Relaxed structures: Immm Na2PtO2(001) on Pnma YCrO3(001)

3 cells of Na2PtO2(001) on 1 of YCrO3(001), with [110] along [100]; the film is strained by +0.5% and −3.1% in the plane and +1.2% along its normal. The learned potential PET-MAD placed the film on the substrate, for up to three pairs of terminations. DFT then relaxed up to 6 Å on each side of the interface, with the rest of the substrate held and the rest of the film rigid, and the same atoms of each slab alone.

The interface (14 Cr, 24 Na, 66 O, 12 Pt and 14 Y atoms), relaxed in r2SCAN+rVV10:
130
Lattice="5.5269 0 0 0 7.5238 0 0 0 50.4" pbc="T T F"
O 1.85 0.173 7.006
O 1.851 3.59 7.003
O 0.123 5.643 7.41
Y 2.945 1.884 7.792
Y 2.452 5.644 7.81
Cr 0.182 3.793 7.905
Cr 0.181 7.495 7.907
O 5.232 1.882 8.075
O 3.908 4.142 8.863
O 3.91 7.143 8.864
O 1.081 4.106 9.577
O 1.082 7.176 9.575
O 2.55 1.881 9.937
Y 5.151 5.642 10.345
Cr 2.779 3.77 10.486
Cr 2.78 7.517 10.485
Y 0.353 1.881 10.57
O 2.974 5.643 11.037
O 4.425 0.43 11.515
O 4.425 3.331 11.516
O 1.667 0.408 12.102
O 1.667 3.354 12.102
O 0.196 5.643 12.552
Y 3.141 1.881 13.014
Cr 0 0 13.109
Cr 0 3.762 13.109
Y 2.386 5.643 13.205
O 5.331 1.881 13.666
O 3.859 4.17 14.117
O 3.859 7.116 14.117
O 1.096 4.17 14.715
O 1.096 7.116 14.715
O 2.567 1.881 15.166
Y 5.15 5.643 15.628
Cr 2.764 0 15.723
Cr 2.764 3.762 15.723
Y 0.377 1.881 15.818
O 2.96 5.643 16.28
O 4.431 0.408 16.731
O 4.431 3.354 16.731
O 1.667 0.408 17.328
O 1.667 3.354 17.328
O 0.196 5.643 17.779
Y 3.141 1.881 18.241
Cr 0 0 18.336
Cr 0 3.762 18.336
Y 2.386 5.643 18.431
O 5.331 1.881 18.893
O 3.847 7.128 19.313
O 3.863 4.165 19.361
O 1.091 4.16 19.942
O 1.1 7.099 19.924
O 2.561 1.898 20.398
Y 5.151 5.629 20.835
Cr 2.75 0.024 20.903
Cr 2.745 3.759 20.977
Y 0.389 1.965 21.076
O 2.954 5.661 21.425
O 4.454 0.406 21.816
O 4.425 3.409 21.961
O 1.671 0.382 22.544
O 1.585 3.383 22.578
O 0.153 5.647 23.096
Cr 5.402 0.02 23.373
Y 2.38 5.728 23.501
Y 3.112 1.846 23.627
Cr 5.278 3.793 23.661
O 5.377 1.877 23.999
O 3.824 7.222 24.32
O 3.479 4.045 24.364
Na 5.356 0.725 25.977
O 3.36 1.78 26.026
Na 1.962 3.395 25.95
O 5.503 4.155 25.993
Na 3.863 5.7 25.959
O 1.634 6.693 25.964
Pt 2.512 0.491 27.307
Pt 4.403 3 27.306
Pt 0.759 5.481 27.33
O 3.419 1.773 28.635
O 5.327 4.231 28.66
O 1.599 6.771 28.672
Na 5.263 0.48 29.044
Na 1.588 2.968 29.046
Na 3.439 5.476 29.035
Na 2.518 0.484 30.392
Na 4.365 2.994 30.393
Na 0.683 5.501 30.398
O 0.668 1.725 30.758
O 2.516 4.232 30.757
O 4.354 6.742 30.754
Pt 5.274 0.473 32.082
Pt 1.59 2.981 32.082
Pt 3.432 5.489 32.082
O 0.666 1.728 33.417
O 2.509 4.236 33.417
O 4.351 6.744 33.417
Na 2.509 0.474 33.751
Na 4.351 2.982 33.751
Na 0.666 5.49 33.751
Na 5.273 0.474 35.148
Na 1.588 2.982 35.148
Na 3.43 5.49 35.148
O 3.429 1.727 35.483
O 5.272 4.235 35.483
O 1.587 6.743 35.483
Pt 2.511 0.473 36.816
Pt 4.353 2.981 36.816
Pt 0.669 5.489 36.816
O 3.43 1.728 38.15
O 5.272 4.236 38.15
O 1.587 6.744 38.15
Na 5.274 0.475 38.512
Na 1.589 2.983 38.512
Na 3.431 5.491 38.512
Na 2.506 0.472 39.874
Na 4.348 2.98 39.874
Na 0.664 5.488 39.874
O 0.667 1.732 40.264
O 2.509 4.24 40.264
O 4.351 6.748 40.264
Pt 5.279 0.474 41.602
Pt 1.595 2.982 41.602
Pt 3.437 5.489 41.602
O 0.675 1.725 42.916
O 2.517 4.233 42.916
O 4.36 6.741 42.916
Na 2.509 0.459 43.103
Na 4.352 2.967 43.103
Na 0.667 5.475 43.103

The strained slab of Immm Na2PtO2(001) alone (24 Na, 24 O and 12 Pt atoms), relaxed in r2SCAN+rVV10:
60
Lattice="5.5269 0 0 0 7.5238 0 0 0 30.72" pbc="T T F"
Na 5.221 0.514 6.734
Na 1.536 3.022 6.73
Na 3.379 5.53 6.731
O 3.392 1.788 6.9
O 5.235 4.296 6.9
O 1.55 6.804 6.9
Pt 2.473 0.533 8.22
Pt 4.315 3.041 8.22
Pt 0.63 5.549 8.22
O 3.395 1.786 9.56
O 5.237 4.294 9.56
O 1.552 6.802 9.56
Na 5.237 0.533 9.944
Na 1.552 3.04 9.943
Na 3.394 5.548 9.943
Na 2.473 0.533 11.3
Na 4.316 3.041 11.3
Na 0.631 5.549 11.3
O 0.631 1.786 11.663
O 2.473 4.294 11.663
O 4.316 6.802 11.663
Pt 5.236 0.533 12.99
Pt 1.551 3.041 12.99
Pt 3.393 5.549 12.99
O 0.627 1.787 14.324
O 2.47 4.295 14.324
O 4.312 6.803 14.324
Na 2.47 0.533 14.659
Na 4.312 3.042 14.659
Na 0.628 5.549 14.659
Na 5.234 0.533 16.055
Na 1.549 3.041 16.055
Na 3.392 5.549 16.055
O 3.391 1.787 16.39
O 5.233 4.295 16.39
O 1.548 6.803 16.39
Pt 2.472 0.533 17.723
Pt 4.315 3.041 17.723
Pt 0.63 5.549 17.723
O 3.391 1.787 19.058
O 5.233 4.295 19.058
O 1.549 6.803 19.058
Na 5.235 0.535 19.419
Na 1.55 3.043 19.419
Na 3.393 5.551 19.419
Na 2.467 0.531 20.781
Na 4.31 3.039 20.781
Na 0.625 5.547 20.781
O 0.628 1.792 21.172
O 2.47 4.3 21.172
O 4.313 6.808 21.172
Pt 5.241 0.533 22.51
Pt 1.556 3.041 22.51
Pt 3.398 5.549 22.51
O 0.636 1.785 23.823
O 2.479 4.293 23.823
O 4.321 6.8 23.823
Na 2.471 0.519 24.011
Na 4.313 3.027 24.011
Na 0.628 5.535 24.011
